Relaxed structures: Ru(0001) on TaN(11−20) (ε-TaN structure)

The metal film is strained to fit the substrate, and the learned potential PET-MAD placed it. DFT then relaxed the substrate's upper half and the film's two nearest planes, with the rest of the film rigid.

The substrate's slab alone (48 N and 48 Ta atoms), relaxed in r2SCAN+rVV10:
96
Lattice="-8.9876 2.9043 0 0 -11.617 0 0 0 28.5321" pbc="T T F"
N -7.264 -8.713 5.5
N -1.728 -8.713 5.5
N -7.264 -5.809 5.5
N -1.728 -5.808 5.5
N -7.264 -2.905 5.5
N -1.728 -2.904 5.5
N -7.264 0 5.5
N -1.728 0 5.5
Ta -2.825 -10.165 6.363
Ta -6.167 -7.261 6.363
Ta -2.825 -7.261 6.363
Ta -6.167 -4.357 6.363
Ta -2.825 -4.356 6.363
Ta -6.167 -1.453 6.363
Ta -2.825 -1.452 6.363
Ta -6.167 1.452 6.363
N -4.496 -8.713 6.464
Ta -0.002 -8.713 6.491
N -4.496 -5.809 6.464
Ta -0.002 -5.808 6.491
N -4.496 -2.904 6.464
Ta -0.002 -2.904 6.491
N -4.496 0 6.464
Ta -0.002 0 6.491
Ta -4.494 -8.713 8.682
Ta -4.494 -5.809 8.682
Ta -4.494 -2.904 8.682
Ta -4.494 0 8.682
Ta -1.54 -10.165 8.845
Ta -7.449 -7.261 8.846
Ta -1.54 -7.261 8.845
Ta -7.449 -4.357 8.846
Ta -1.54 -4.357 8.845
Ta -7.449 -1.453 8.846
Ta -1.54 -1.453 8.845
Ta -7.449 1.452 8.846
N -0.001 -8.713 9.249
N -0.001 -5.809 9.249
N -0.001 -2.905 9.249
N -0.001 0 9.249
N -6.259 -8.713 9.819
N -2.729 -8.713 9.819
N -6.259 -5.808 9.819
N -2.729 -5.808 9.819
N -6.259 -2.904 9.819
N -2.729 -2.904 9.819
N -6.259 0 9.819
N -2.729 0 9.819
Ta 0.001 -8.713 11.341
Ta 0.001 -5.809 11.341
Ta 0.001 -2.904 11.341
Ta 0.001 0 11.341
Ta -2.999 -10.164 11.399
Ta -5.988 -7.261 11.399
Ta -2.999 -7.26 11.399
Ta -5.988 -4.356 11.399
Ta -2.999 -4.356 11.399
Ta -5.988 -1.452 11.399
Ta -2.999 -1.452 11.399
Ta -5.988 1.452 11.399
N -4.493 -8.713 12.217
N -4.493 -5.808 12.217
N -4.493 -2.904 12.217
N -4.493 0 12.217
N -7.247 -8.713 12.347
N -1.74 -8.713 12.346
N -7.247 -5.808 12.347
N -1.74 -5.808 12.346
N -7.247 -2.904 12.347
N -1.74 -2.904 12.346
N -7.247 0 12.347
N -1.74 0 12.346
Ta -4.493 -10.164 14.007
Ta -1.529 -10.165 13.951
Ta -7.457 -7.26 13.951
Ta -4.493 -7.26 14.007
Ta -1.529 -7.26 13.951
Ta -7.457 -4.356 13.951
Ta -4.493 -4.356 14.007
Ta -1.529 -4.356 13.951
Ta -7.457 -1.452 13.951
Ta -4.493 -1.451 14.007
Ta -1.529 -1.452 13.951
Ta -7.457 1.452 13.951
N 0.001 -8.713 14.488
N 0.001 -5.808 14.488
N 0.001 -2.904 14.488
N 0.001 0 14.488
N -5.984 -8.712 14.607
N -3.002 -8.712 14.607
N -5.984 -5.808 14.607
N -3.002 -5.808 14.607
N -5.984 -2.904 14.607
N -3.002 -2.904 14.607
N -5.984 0.001 14.607
N -3.002 0.001 14.607

The strained film alone (68 Ru atoms), relaxed in r2SCAN+rVV10:
68
Lattice="-8.9876 2.9043 0 0 -11.617 0 0 0 28.5321" pbc="T T F"
Ru -1.095 -10.346 16.936
Ru -3.739 -10.175 16.936
Ru -2.153 -7.954 16.936
Ru -4.796 -7.783 16.936
Ru -7.44 -7.612 16.936
Ru -0.567 -5.733 16.936
Ru -3.21 -5.562 16.936
Ru -5.854 -5.391 16.936
Ru -8.497 -5.22 16.936
Ru -1.624 -3.341 16.936
Ru -4.268 -3.17 16.936
Ru -6.911 -2.999 16.936
Ru -0.038 -1.12 16.936
Ru -2.682 -0.95 16.936
Ru -5.325 -0.779 16.936
Ru -7.968 -0.608 16.936
Ru -6.382 1.613 16.936
Ru -0.892 -8.817 19.006
Ru -3.536 -8.646 19.006
Ru -6.179 -8.475 19.006
Ru -8.822 -8.304 19.006
Ru -1.95 -6.425 19.006
Ru -4.593 -6.254 19.006
Ru -7.236 -6.083 19.006
Ru -0.363 -4.204 19.006
Ru -3.007 -4.033 19.006
Ru -5.65 -3.862 19.006
Ru -8.294 -3.692 19.006
Ru -1.421 -1.812 19.006
Ru -4.064 -1.642 19.006
Ru -6.708 -1.471 19.006
Ru -2.478 0.579 19.006
Ru -5.122 0.75 19.006
Ru -7.765 0.921 19.006
Ru -1.095 -10.343 21.148
Ru -3.738 -10.172 21.148
Ru -2.152 -7.951 21.148
Ru -4.796 -7.78 21.148
Ru -7.439 -7.609 21.148
Ru -0.566 -5.73 21.148
Ru -3.209 -5.559 21.148
Ru -5.853 -5.388 21.148
Ru -8.496 -5.218 21.148
Ru -1.623 -3.338 21.148
Ru -4.267 -3.167 21.148
Ru -6.91 -2.997 21.148
Ru -0.037 -1.117 21.148
Ru -2.681 -0.947 21.148
Ru -5.324 -0.776 21.148
Ru -7.968 -0.605 21.148
Ru -6.382 1.616 21.148
Ru -0.919 -8.805 23.276
Ru -3.562 -8.634 23.276
Ru -6.205 -8.463 23.276
Ru -8.849 -8.293 23.276
Ru -1.976 -6.413 23.276
Ru -4.619 -6.243 23.276
Ru -7.263 -6.072 23.276
Ru -0.39 -4.192 23.276
Ru -3.033 -4.022 23.276
Ru -5.677 -3.851 23.276
Ru -8.32 -3.68 23.276
Ru -1.447 -1.801 23.276
Ru -4.091 -1.63 23.276
Ru -6.734 -1.459 23.276
Ru -2.505 0.591 23.276
Ru -5.148 0.762 23.276
Ru -7.792 0.933 23.276
